Relaxed structures from a DFT study of interstitial O next to interstitial O in In2O3 (Ia-3)

They can include metastable forms and reference structures, such as a clean host or a free molecule. Learned potentials proposed many of the starting structures, and made any amorphous part.

A periodic cell (In64O98, charge +1, net moment 1 μB), relaxed in DD-r2SCAN (23.2% exact exchange):
162
Lattice="-10.079 0 10.079 -10.079 0 -10.079 0 -10.079 -10.079" pbc="T T T"
In -10.425 -10.058 -17.643
O -8.914 -8.985 -16.641
O -11.651 -8.884 -16.226
In -10.106 -7.562 -15.443
In -7.576 -9.742 -15.097
O -13.562 -8.877 -14.005
O -8.99 -8.516 -13.91
O -11.204 -6.593 -13.921
O -6.249 -8.968 -13.542
In -9.762 -10.062 -12.582
In -4.698 -10.05 -12.606
In -7.576 -7.554 -12.581
In -12.623 -7.538 -12.582
In -10.396 -5.039 -12.642
O -11.295 -8.931 -11.613
O -8.892 -6.133 -11.634
O -11.084 -3.37 -11.36
O -14.053 -8.572 -11.282
O -3.928 -8.502 -11.273
O -6.147 -6.595 -11.271
O -8.554 -8.876 -11.167
O -11.616 -6.16 -11.187
In -10.096 -7.538 -10.402
In -12.443 -4.47 -10.241
In -12.612 -9.744 -10.076
In -2.517 -9.742 -10.081
In -7.553 -5.376 -10.078
In -15.368 -7.804 -9.835
O -13.838 -6.244 -9.847
In -5.036 -7.556 -9.741
In -10.036 -2.482 -9.722
O -13.731 -3.163 -9.08
O -6.591 -8.883 -8.984
O -3.484 -6.23 -8.97
O -14.9 -4.017 -8.989
O -8.508 -3.85 -8.974
O -11.628 -1.184 -8.958
O -16.791 -8.989 -8.905
O -11.215 -8.53 -8.862
O -1.101 -8.511 -8.891
O -8.977 -6.599 -8.888
O -13.116 -6.042 -8.77
O -3.842 -8.978 -8.526
O -13.988 -8.901 -8.527
O -16.281 -6.301 -8.496
O -6.229 -6.145 -8.525
O -11.22 -3.89 -8.533
O -8.887 -1.106 -8.5
In -7.545 -7.565 -7.567
In -2.524 -7.553 -7.562
In -9.736 -5.053 -7.565
In -4.7 -5.04 -7.562
In -7.56 -2.532 -7.551
In -17.695 -7.586 -7.518
In -12.507 -2.514 -7.453
In -12.58 -7.72 -7.421
In -14.98 -5.195 -7.286
O -8.876 -8.978 -6.608
O -11.28 -6.175 -6.595
O -1.197 -6.141 -6.594
O -6.231 -3.939 -6.603
O -13.912 -1.127 -6.576
O -16.389 -3.946 -6.494
O -16.24 -8.526 -6.205
O -6.13 -8.536 -6.24
O -14.002 -6.683 -6.205
O -3.938 -6.589 -6.222
O -8.515 -6.232 -6.154
O -13.601 -3.901 -6.193
O -8.988 -3.491 -6.232
O -11.151 -1.525 -6.191
O -11.574 -8.938 -6.08
O -18.624 -6.232 -6.12
O -3.487 -3.84 -6.148
O -6.608 -1.197 -6.127
In -10.044 -7.55 -5.372
In -15.128 -2.509 -5.362
In -5.046 -2.526 -5.391
In -7.544 -9.747 -5.055
In -12.578 -5.388 -5.03
In -2.53 -5.373 -5.043
In -17.691 -4.7 -4.99
In -7.56 -4.698 -5.049
In -12.596 -0.32 -5.018
In -5.044 -7.561 -4.703
In -10.075 -2.521 -4.682
In -15.144 -7.584 -4.648
O -1.55 -3.843 -3.955
O -13.559 -8.884 -3.941
O -8.968 -8.529 -3.86
O -16.683 -6.226 -3.926
O -6.597 -6.227 -3.945
O -11.651 -3.839 -3.95
O -6.156 -3.475 -3.868
O -3.953 -1.536 -3.879
O -8.548 -1.181 -3.931
O -11.175 -6.595 -3.849
O -16.212 -3.477 -3.825
O -14.005 -1.563 -3.849
O -6.232 -8.977 -3.492
O -13.929 -6.142 -3.499
O -3.859 -6.139 -3.467
O -18.967 -3.91 -3.479
O -8.906 -3.944 -3.498
O -11.28 -1.095 -3.46
In -7.586 -7.549 -2.551
In -2.518 -2.468 -2.584
In -9.729 -10.072 -2.527
In -12.589 -7.559 -2.518
In -15.455 -5.038 -2.512
In -10.422 -5.041 -2.514
In -5.388 -5.03 -2.53
In -17.622 -2.511 -2.52
In -12.597 -2.523 -2.508
In -7.596 -2.516 -2.55
In -14.782 -0.022 -2.544
O -11.259 -8.978 -1.558
O -8.899 -6.143 -1.553
O -13.922 -3.942 -1.553
O -3.846 -3.857 -1.622
O -6.274 -1.067 -1.612
O -16.299 -1.104 -1.549
O -6.197 -6.611 -1.204
O -6.644 -3.859 -1.182
O -11.179 -3.488 -1.196
O -19.039 -1.547 -1.199
O -8.988 -1.546 -1.191
O -3.488 -1.152 -1.156
O -8.503 -8.888 -1.108
O -11.637 -6.233 -1.107
O -16.673 -3.846 -1.102
O -13.56 -1.2 -1.097
In -5.124 -2.463 -0.473
In -10.07 -7.559 -0.342
In -15.113 -2.529 -0.333
In -7.542 -5.379 0.003
In -12.595 -4.707 0
In -17.662 -0.392 -0.011
In -7.574 -0.323 -0.003
In -10.073 -2.529 0.334
O -8.495 -3.861 1.106
O -6.14 -1.535 1.149
O -11.633 -1.184 1.102
O -8.961 -6.592 1.195
O -14.003 -3.49 1.19
O -16.218 -1.574 1.198
O -11.256 -3.933 1.544
O -8.881 -1.124 1.55
In -9.742 -5.038 2.525
In -12.596 -2.526 2.509
In -7.54 -2.529 2.499
In -10.389 -0.032 2.521
In -5.36 -0.013 2.5
In -15.486 -0.02 2.554
O -13.923 -1.088 3.461
O -8.989 -3.476 3.837
O -11.193 -1.567 3.835
O -6.582 -1.201 3.909
In -12.606 -0.36 5.041
In -10.072 -2.505 5.362
O -8.509 -1.187 6.138
O -11.255 -1.085 6.568

A periodic cell (In64O98), relaxed in DD-r2SCAN (23.2% exact exchange):
162
Lattice="-10.079 0 10.079 -10.079 0 -10.079 0 -10.079 -10.079" pbc="T T T"
In -10.421 -10.062 -17.648
O -8.91 -8.985 -16.65
O -11.646 -8.887 -16.228
In -10.105 -7.562 -15.442
In -7.572 -9.742 -15.105
O -13.561 -8.878 -14.011
O -8.985 -8.519 -13.915
O -11.208 -6.6 -13.923
O -6.245 -8.969 -13.547
In -9.764 -10.064 -12.589
In -4.695 -10.054 -12.609
In -7.568 -7.553 -12.586
In -12.632 -7.537 -12.553
In -10.394 -5.04 -12.632
O -11.294 -8.95 -11.618
O -8.865 -6.129 -11.64
O -14.062 -8.606 -11.302
O -3.931 -8.505 -11.263
O -6.14 -6.596 -11.266
O -11.138 -3.416 -11.327
O -8.548 -8.876 -11.178
O -11.557 -6.185 -11.209
In -10.084 -7.543 -10.408
In -12.514 -4.585 -10.206
In -12.617 -9.742 -10.077
In -2.522 -9.747 -10.075
In -7.55 -5.378 -10.075
O -13.86 -6.212 -9.888
In -15.293 -7.719 -9.825
In -5.035 -7.553 -9.735
In -10.057 -2.503 -9.731
O -13.712 -3.134 -9.088
O -6.598 -8.866 -8.984
O -3.482 -6.228 -8.964
O -8.502 -3.849 -8.974
O -11.618 -1.176 -8.958
O -16.75 -8.962 -8.937
O -11.189 -8.537 -8.877
O -1.107 -8.511 -8.89
O -8.972 -6.597 -8.886
O -14.968 -3.843 -8.918
O -13.227 -5.964 -8.603
O -3.844 -8.974 -8.52
O -13.962 -8.912 -8.527
O -16.325 -6.273 -8.484
O -6.224 -6.138 -8.519
O -11.214 -3.897 -8.531
O -8.885 -1.107 -8.512
In -7.545 -7.561 -7.561
In -2.523 -7.553 -7.557
In -9.735 -5.047 -7.563
In -4.696 -5.038 -7.555
In -7.558 -2.525 -7.557
In -17.688 -7.587 -7.53
In -12.563 -7.649 -7.48
In -12.502 -2.526 -7.459
In -14.907 -5.213 -7.355
O -8.876 -8.979 -6.604
O -11.251 -6.157 -6.561
O -1.2 -6.139 -6.593
O -6.227 -3.933 -6.604
O -13.91 -1.125 -6.581
O -16.36 -3.975 -6.502
O -16.24 -8.528 -6.209
O -6.13 -8.54 -6.239
O -13.988 -6.689 -6.152
O -3.939 -6.591 -6.218
O -8.506 -6.233 -6.152
O -13.581 -3.892 -6.174
O -8.979 -3.486 -6.231
O -11.149 -1.527 -6.194
O -11.592 -8.919 -6.109
O -18.629 -6.238 -6.118
O -3.483 -3.843 -6.142
O -6.604 -1.191 -6.136
In -10.053 -7.552 -5.371
In -15.117 -2.533 -5.375
In -5.045 -2.521 -5.388
In -7.547 -9.756 -5.059
In -12.586 -5.397 -5.019
In -2.529 -5.379 -5.032
In -17.673 -4.706 -5.004
In -7.555 -4.698 -5.05
In -12.6 -0.323 -5.023
In -5.043 -7.567 -4.697
In -10.078 -2.526 -4.685
In -15.137 -7.583 -4.648
O -6.597 -6.232 -3.95
O -1.545 -3.845 -3.953
O -13.554 -8.889 -3.928
O -8.975 -8.537 -3.861
O -16.679 -6.229 -3.923
O -11.649 -3.846 -3.938
O -6.16 -3.476 -3.869
O -14.006 -1.57 -3.852
O -3.945 -1.537 -3.881
O -8.549 -1.182 -3.937
O -11.175 -6.604 -3.833
O -16.209 -3.479 -3.824
O -6.239 -8.987 -3.499
O -13.927 -6.145 -3.467
O -3.861 -6.144 -3.459
O -18.964 -3.918 -3.484
O -8.908 -3.946 -3.499
O -11.28 -1.102 -3.466
In -7.591 -7.558 -2.552
In -7.601 -2.518 -2.551
In -2.52 -2.484 -2.565
In -12.593 -7.56 -2.506
In -15.455 -5.039 -2.508
In -10.424 -5.044 -2.509
In -5.395 -5.038 -2.515
In -17.625 -2.518 -2.521
In -12.597 -2.525 -2.506
In -14.786 -0.031 -2.548
O -11.264 -8.982 -1.553
O -8.908 -6.15 -1.553
O -3.874 -3.848 -1.635
O -16.305 -1.112 -1.553
O -6.281 -1.064 -1.622
O -13.921 -3.944 -1.546
O -6.221 -6.619 -1.221
O -6.665 -3.859 -1.182
O -11.176 -3.489 -1.189
O -19.046 -1.561 -1.199
O -8.993 -1.543 -1.192
O -3.492 -1.144 -1.158
O -8.518 -8.898 -1.111
O -11.641 -6.233 -1.095
O -16.669 -3.847 -1.099
O -13.558 -1.214 -1.094
In -5.13 -2.459 -0.483
In -10.075 -7.562 -0.341
In -15.112 -2.528 -0.332
In -7.54 -5.388 0.008
In -12.594 -4.704 0.006
In -17.654 -0.38 -0.011
In -7.581 -0.315 -0.001
In -10.071 -2.526 0.341
O -8.496 -3.862 1.105
O -6.156 -1.49 1.135
O -11.637 -1.187 1.103
O -8.979 -6.595 1.196
O -14.004 -3.489 1.195
O -16.215 -1.569 1.196
O -11.256 -3.932 1.553
O -8.882 -1.128 1.557
In -9.738 -5.039 2.528
In -12.596 -2.523 2.514
In -7.511 -2.546 2.488
In -15.473 -0.003 2.538
In -10.396 -0.023 2.518
In -5.362 -0.012 2.502
O -13.925 -1.092 3.462
O -8.977 -3.477 3.834
O -11.191 -1.563 3.839
O -6.578 -1.212 3.909
In -12.603 -0.348 5.035
In -10.071 -2.512 5.36
O -8.512 -1.193 6.137
O -11.258 -1.094 6.572
In -9.735 -0.002 7.555

A periodic cell (In64O98, charge -2), relaxed in DD-r2SCAN (23.2% exact exchange):
162
Lattice="-10.079 0 10.079 -10.079 0 -10.079 0 -10.079 -10.079" pbc="T T T"
In -10.396 -10.072 -17.65
O -8.871 -8.975 -16.67
O -11.604 -8.855 -16.192
In -10.069 -7.555 -15.45
In -7.55 -9.739 -15.117
O -13.564 -8.893 -14.01
O -8.963 -8.521 -13.921
O -11.178 -6.59 -13.936
O -6.219 -8.966 -13.573
In -4.676 -10.075 -12.633
In -12.595 -7.597 -12.627
In -7.547 -7.573 -12.585
In -10.416 -5.038 -12.587
O -11.264 -8.997 -11.635
O -8.89 -6.15 -11.625
O -14.024 -8.545 -11.278
O -6.143 -6.595 -11.262
O -11.651 -6.286 -11.26
O -11.201 -3.498 -11.258
O -8.525 -8.897 -11.187
O -3.945 -8.509 -11.242
In -10.076 -7.553 -10.415
In -12.774 -4.825 -10.259
In -12.612 -9.732 -10.076
In -7.551 -5.399 -10.065
In -2.649 -9.806 -9.982
In -10.046 -2.526 -9.755
In -15.153 -7.603 -9.744
In -5.021 -7.524 -9.711
O -16.684 -8.903 -8.965
O -6.578 -8.94 -8.993
O -13.631 -6.339 -9.028
O -3.463 -6.139 -8.961
O -8.524 -3.883 -8.958
O -14.008 -3.683 -8.952
O -11.446 -1.137 -9.046
O -11.188 -8.501 -8.898
O -1.135 -8.506 -8.867
O -8.89 -6.682 -8.883
O -11.234 -4.868 -8.865
O -13.924 -8.996 -8.514
O -16.344 -6.152 -8.517
O -6.219 -6.142 -8.505
O -8.818 -1.104 -8.504
O -3.9 -8.702 -8.38
O -11.144 -3.599 -8.145
In -12.831 -2.283 -7.713
In -10.445 -10.064 -7.559
In -17.645 -7.559 -7.56
In -7.506 -7.629 -7.552
In -12.579 -7.516 -7.586
In -14.796 -5.055 -7.564
In -4.684 -5.024 -7.558
In -7.549 -2.527 -7.559
In -2.491 -7.494 -7.528
In -9.622 -5.132 -7.5
O -8.898 -8.988 -6.579
O -1.186 -6.106 -6.571
O -16.335 -3.965 -6.574
O -6.22 -3.933 -6.603
O -11.223 -6.164 -6.525
O -13.97 -1.022 -6.378
O -11.203 -1.516 -6.252
O -11.65 -8.881 -6.163
O -6.132 -8.558 -6.221
O -16.212 -8.511 -6.231
O -13.994 -6.58 -6.241
O -3.939 -6.543 -6.184
O -13.592 -3.806 -6.182
O -8.925 -3.506 -6.203
O -8.46 -6.277 -6.107
O -18.606 -6.237 -6.141
O -3.47 -3.834 -6.142
O -6.592 -1.183 -6.149
In -15.126 -2.518 -5.351
In -5.04 -2.519 -5.403
In -10.078 -7.582 -5.348
In -7.531 -9.761 -5.058
In -12.596 -5.337 -5.065
In -2.533 -5.368 -5.014
In -17.641 -4.714 -5.034
In -7.545 -4.698 -5.015
In -12.562 -0.325 -5.009
In -5.044 -7.569 -4.707
In -15.103 -7.546 -4.706
In -10.091 -2.517 -4.742
O -13.553 -8.868 -3.95
O -16.677 -6.238 -3.925
O -6.594 -6.234 -3.918
O -11.633 -3.843 -3.938
O -1.532 -3.849 -3.944
O -6.151 -3.476 -3.866
O -3.926 -1.552 -3.94
O -8.517 -1.194 -3.941
O -8.962 -8.54 -3.841
O -11.189 -6.598 -3.829
O -16.229 -3.496 -3.835
O -14.024 -1.585 -3.775
O -6.226 -8.981 -3.474
O -13.924 -6.133 -3.492
O -3.857 -6.149 -3.451
O -18.965 -3.941 -3.479
O -8.896 -3.926 -3.474
O -11.256 -1.114 -3.476
In -2.487 -2.513 -2.583
In -9.752 -10.075 -2.506
In -12.597 -7.568 -2.494
In -7.562 -7.573 -2.511
In -15.455 -5.045 -2.514
In -10.417 -5.045 -2.52
In -5.409 -5.026 -2.513
In -17.633 -2.526 -2.52
In -12.596 -2.52 -2.512
In -7.539 -2.52 -2.501
In -14.779 -0.015 -2.517
In -9.728 -0.01 -2.522
O -8.897 -6.163 -1.553
O -13.933 -3.937 -1.554
O -3.887 -3.87 -1.636
O -16.31 -1.112 -1.551
O -6.202 -1.091 -1.568
O -11.27 -8.966 -1.547
O -3.356 -1.123 -1.367
O -6.155 -6.612 -1.186
O -11.185 -3.475 -1.194
O -19.038 -1.569 -1.205
O -8.985 -1.565 -1.2
O -8.517 -8.903 -1.095
O -11.639 -6.212 -1.102
O -16.679 -3.857 -1.095
O -6.598 -3.859 -1.114
O -13.559 -1.197 -1.087
In -10.112 -7.585 -0.333
In -15.116 -2.519 -0.342
In -4.949 -2.381 -0.266
In -7.566 -5.37 -0.005
In -12.594 -4.672 -0.003
In -17.634 -0.353 0.003
In -7.59 -0.37 0.004
In -10.097 -2.51 0.345
O -8.585 -3.885 1.101
O -6.421 -1.718 1.124
O -11.665 -1.179 1.097
O -3.975 -1.074 1.09
O -8.99 -6.62 1.189
O -14.02 -3.449 1.193
O -16.209 -1.563 1.189
O -11.283 -3.92 1.56
O -8.976 -1.106 1.567
In -5.306 -0.089 2.401
In -9.755 -5.054 2.504
In -12.604 -2.508 2.513
In -7.627 -2.549 2.544
In -15.457 -0.002 2.516
O -13.928 -1.1 3.451
O -11.187 -1.558 3.837
O -9.004 -3.512 3.86
O -6.605 -1.218 3.902
In -12.605 -0.333 5.013
In -10.064 -2.505 5.37
O -8.498 -1.197 6.145
O -11.23 -1.087 6.537

A periodic cell (In64O98, charge +2), relaxed in r2SCAN:
162
Lattice="-10.1569 0 10.1569 -10.1569 0 -10.1569 0 -10.1569 -10.1569" pbc="T T T"
In -10.501 -10.14 -17.788
O -8.969 -9.066 -16.796
O -11.74 -8.965 -16.352
In -10.175 -7.641 -15.568
In -7.619 -9.817 -15.242
O -13.683 -8.966 -14.109
O -9.041 -8.592 -14.033
O -11.285 -6.657 -14.035
O -6.284 -9.04 -13.671
In -4.7 -10.093 -12.755
In -9.837 -10.148 -12.715
In -12.703 -7.638 -12.705
In -7.623 -7.617 -12.692
In -10.497 -5.103 -12.707
O -11.361 -9.047 -11.728
O -8.962 -6.196 -11.726
O -11.268 -3.524 -11.358
O -8.605 -8.941 -11.282
O -14.125 -8.572 -11.346
O -3.954 -8.584 -11.35
O -6.201 -6.661 -11.345
O -11.723 -6.314 -11.279
In -10.154 -7.621 -10.508
In -12.695 -9.814 -10.156
In -2.529 -9.814 -10.159
In -7.62 -5.422 -10.151
In -12.618 -4.791 -10.19
In -15.242 -7.605 -9.812
In -5.071 -7.612 -9.818
In -10.157 -2.528 -9.817
O -13.891 -3.089 -9.213
O -16.8 -8.966 -9.044
O -6.622 -9.041 -9.012
O -11.265 -8.582 -8.969
O -1.112 -8.584 -8.965
O -9.045 -6.655 -8.964
O -3.512 -6.266 -9.044
O -13.725 -6.133 -8.976
O -8.608 -3.883 -9.042
O -11.743 -1.206 -9.025
O -14.028 -8.99 -8.588
O -3.855 -9.011 -8.586
O -16.48 -6.241 -8.564
O -6.279 -6.228 -8.582
O -11.386 -3.964 -8.585
O -8.967 -1.115 -8.594
In -10.483 -10.152 -7.629
In -15.572 -10.144 -7.619
In -17.816 -7.661 -7.622
In -12.663 -7.602 -7.637
In -7.633 -7.624 -7.628
In -2.53 -7.6 -7.622
In -9.808 -5.079 -7.621
In -4.736 -5.08 -7.62
In -7.621 -2.532 -7.619
In -5.322 -10.019 -7.489
In -12.59 -2.531 -7.493
In -15.05 -5.311 -7.362
O -8.951 -9.053 -6.659
O -11.358 -6.178 -6.653
O -6.28 -3.966 -6.657
O -1.22 -6.208 -6.637
O -14.022 -1.125 -6.603
O -16.54 -4.056 -6.499
O -16.353 -8.574 -6.275
O -3.978 -6.656 -6.277
O -13.73 -3.925 -6.285
O -9.049 -3.508 -6.285
O -11.708 -8.951 -6.213
O -6.217 -8.557 -6.24
O -14.068 -6.745 -6.206
O -18.77 -6.317 -6.181
O -8.592 -6.284 -6.202
O -3.503 -3.879 -6.194
O -11.232 -1.536 -6.242
O -6.64 -1.194 -6.192
In -10.156 -7.616 -5.424
In -15.268 -2.56 -5.402
In -5.075 -2.538 -5.439
In -7.628 -9.807 -5.069
In -12.685 -5.428 -5.067
In -2.553 -5.429 -5.082
In -7.62 -4.738 -5.101
In -17.848 -4.804 -4.98
In -12.691 -0.332 -5.041
In -15.247 -7.641 -4.695
In -5.079 -7.608 -4.714
In -10.16 -2.551 -4.728
O -13.637 -8.946 -3.977
O -6.669 -6.281 -3.968
O -11.756 -3.87 -3.987
O -1.561 -3.898 -3.969
O -8.613 -1.192 -3.974
O -9.044 -8.587 -3.884
O -11.266 -6.643 -3.882
O -16.799 -6.293 -3.931
O -6.195 -3.498 -3.88
O -14.138 -1.579 -3.876
O -3.96 -1.576 -3.896
O -16.359 -3.51 -3.839
O -6.283 -9.04 -3.501
O -14.04 -6.188 -3.501
O -3.884 -6.204 -3.509
O -8.979 -3.98 -3.533
O -19.127 -3.949 -3.462
O -11.367 -1.127 -3.496
In -5.449 -5.116 -2.577
In -7.684 -2.54 -2.591
In -2.475 -2.539 -2.595
In -9.803 -10.146 -2.54
In -12.684 -7.606 -2.533
In -7.628 -7.615 -2.531
In -15.573 -5.075 -2.513
In -10.509 -5.082 -2.54
In -17.766 -2.536 -2.514
In -12.711 -2.54 -2.531
In -14.904 -0.003 -2.523
O -11.352 -9.042 -1.573
O -8.954 -6.177 -1.564
O -14.034 -3.957 -1.556
O -3.841 -4.024 -1.622
O -16.436 -1.114 -1.553
O -6.332 -1.025 -1.638
O -6.202 -6.618 -1.181
O -6.685 -3.846 -1.174
O -11.263 -3.508 -1.214
O -19.21 -1.561 -1.207
O -9.044 -1.556 -1.194
O -3.45 -1.155 -1.245
O -8.583 -8.953 -1.115
O -11.724 -6.272 -1.115
O -16.8 -3.884 -1.087
O -13.668 -1.191 -1.102
In -5.054 -2.49 -0.856
In -10.158 -7.617 -0.354
In -15.235 -2.537 -0.324
In -7.623 -5.406 0.007
In -12.698 -4.732 -0.001
In -17.774 -0.342 0.004
In -7.665 -0.293 -0.041
In -10.147 -2.562 0.331
O -5.697 -1.405 1.002
O -11.67 -1.191 1.109
O -9.05 -6.655 1.189
O -8.579 -3.883 1.165
O -4.96 -3.675 1.211
O -14.109 -3.501 1.208
O -16.352 -1.565 1.21
O -11.345 -3.968 1.558
O -8.854 -1.137 1.57
O -5.802 -2.48 1.855
In -9.851 -5.144 2.529
In -12.678 -2.543 2.536
In -7.847 -2.603 2.752
O -14.021 -1.106 3.487
O -11.243 -1.563 3.864
O -6.658 -1.191 3.876
O -9.179 -3.616 3.959
In -12.688 -0.331 5.045
In -10.178 -2.526 5.457
O -8.567 -1.211 6.174
O -11.341 -1.092 6.624

A periodic cell (In64O98, charge +1, net moment 1 μB), relaxed in r2SCAN:
162
Lattice="-10.1569 0 10.1569 -10.1569 0 -10.1569 0 -10.1569 -10.1569" pbc="T T T"
In -10.51 -10.141 -17.782
O -8.986 -9.056 -16.778
O -11.745 -8.959 -16.354
In -10.184 -7.623 -15.566
In -7.632 -9.818 -15.222
O -13.667 -8.949 -14.113
O -9.055 -8.584 -14.025
O -11.293 -6.65 -14.034
O -6.295 -9.038 -13.649
In -9.835 -10.145 -12.687
In -4.725 -10.124 -12.713
In -12.719 -7.603 -12.678
In -7.632 -7.613 -12.684
In -10.471 -5.087 -12.746
O -11.376 -9.014 -11.711
O -8.957 -6.185 -11.729
O -14.152 -8.624 -11.365
O -3.959 -8.572 -11.352
O -6.198 -6.65 -11.354
O -11.187 -3.425 -11.437
O -8.611 -8.951 -11.263
O -11.691 -6.244 -11.282
In -10.161 -7.61 -10.489
In -12.539 -4.586 -10.313
In -12.706 -9.814 -10.155
In -2.54 -9.817 -10.154
In -7.612 -5.419 -10.156
In -15.428 -7.789 -9.891
O -14.07 -6.084 -9.873
In -5.077 -7.616 -9.814
In -10.124 -2.503 -9.808
O -6.643 -8.963 -9.051
O -15.063 -4.029 -9.051
O -13.908 -3.213 -9.133
O -16.889 -9.034 -8.998
O -1.116 -8.584 -8.961
O -9.042 -6.652 -8.96
O -3.511 -6.277 -9.037
O -8.582 -3.881 -9.045
O -11.739 -1.207 -9.021
O -11.283 -8.601 -8.943
O -13.288 -5.995 -8.683
O -14.08 -8.956 -8.595
O -3.876 -9.047 -8.587
O -6.276 -6.197 -8.589
O -11.322 -3.922 -8.614
O -8.963 -1.111 -8.577
O -16.437 -6.329 -8.531
In -17.834 -7.65 -7.584
In -7.602 -7.628 -7.624
In -2.546 -7.613 -7.618
In -9.809 -5.091 -7.627
In -4.736 -5.078 -7.621
In -7.621 -2.545 -7.615
In -12.655 -7.74 -7.518
In -12.59 -2.556 -7.498
In -15.054 -5.295 -7.323
O -8.942 -9.049 -6.659
O -6.279 -3.964 -6.66
O -11.349 -6.21 -6.635
O -1.208 -6.193 -6.647
O -16.484 -3.987 -6.569
O -14.016 -1.156 -6.643
O -16.367 -8.59 -6.254
O -6.174 -8.609 -6.288
O -3.969 -6.641 -6.269
O -9.057 -3.516 -6.285
O -14.08 -6.77 -6.196
O -18.772 -6.281 -6.169
O -8.573 -6.282 -6.206
O -13.695 -3.943 -6.233
O -3.513 -3.87 -6.197
O -11.235 -1.542 -6.238
O -6.659 -1.2 -6.186
O -11.668 -8.998 -6.147
In -10.12 -7.611 -5.415
In -15.239 -2.54 -5.41
In -5.085 -2.54 -5.438
In -7.599 -9.825 -5.096
In -12.67 -5.443 -5.05
In -2.55 -5.416 -5.082
In -7.614 -4.735 -5.093
In -12.696 -0.327 -5.058
In -17.816 -4.739 -5.042
In -15.258 -7.651 -4.671
In -5.083 -7.62 -4.738
In -10.153 -2.547 -4.718
O -13.653 -8.959 -3.959
O -16.809 -6.273 -3.956
O -6.647 -6.274 -3.975
O -11.741 -3.874 -3.971
O -1.557 -3.878 -3.986
O -8.614 -1.191 -3.968
O -9.033 -8.596 -3.893
O -11.257 -6.655 -3.871
O -16.339 -3.507 -3.865
O -6.203 -3.5 -3.9
O -14.115 -1.574 -3.884
O -3.975 -1.551 -3.911
O -6.279 -9.043 -3.517
O -14.036 -6.194 -3.498
O -3.887 -6.187 -3.492
O -8.975 -3.979 -3.528
O -19.111 -3.943 -3.511
O -11.366 -1.112 -3.491
In -7.643 -7.608 -2.567
In -7.661 -2.539 -2.578
In -2.53 -2.498 -2.603
In -14.897 -0.016 -2.557
In -9.803 -10.15 -2.549
In -12.685 -7.619 -2.527
In -15.576 -5.077 -2.528
In -10.503 -5.081 -2.529
In -5.429 -5.071 -2.549
In -17.759 -2.532 -2.542
In -12.697 -2.54 -2.527
O -11.347 -9.051 -1.567
O -8.97 -6.192 -1.565
O -14.034 -3.964 -1.564
O -3.877 -3.879 -1.627
O -16.426 -1.117 -1.567
O -6.332 -1.059 -1.648
O -6.253 -6.653 -1.212
O -6.694 -3.883 -1.191
O -11.269 -3.513 -1.202
O -19.187 -1.562 -1.21
O -9.055 -1.564 -1.202
O -3.51 -1.159 -1.168
O -8.575 -8.959 -1.121
O -11.728 -6.28 -1.109
O -16.804 -3.878 -1.113
O -13.666 -1.202 -1.108
In -5.167 -2.456 -0.532
In -10.151 -7.62 -0.344
In -15.232 -2.545 -0.337
In -7.607 -5.424 0.005
In -12.695 -4.741 0.002
In -17.79 -0.38 -0.014
In -7.636 -0.33 -0.006
In -10.153 -2.548 0.337
O -8.564 -3.893 1.113
O -6.178 -1.564 1.139
O -11.724 -1.193 1.111
O -9.041 -6.647 1.203
O -14.113 -3.514 1.198
O -16.348 -1.58 1.203
O -11.343 -3.962 1.561
O -8.946 -1.136 1.562
In -9.818 -5.08 2.545
In -7.594 -2.556 2.512
In -12.695 -2.544 2.528
In -10.47 -0.03 2.54
In -5.402 -0.021 2.516
In -15.598 -0.004 2.561
O -14.032 -1.095 3.483
O -9.043 -3.504 3.865
O -11.278 -1.581 3.866
O -6.63 -1.216 3.929
In -12.699 -0.356 5.072
In -10.145 -2.527 5.4
O -8.571 -1.197 6.183
O -11.338 -1.1 6.619
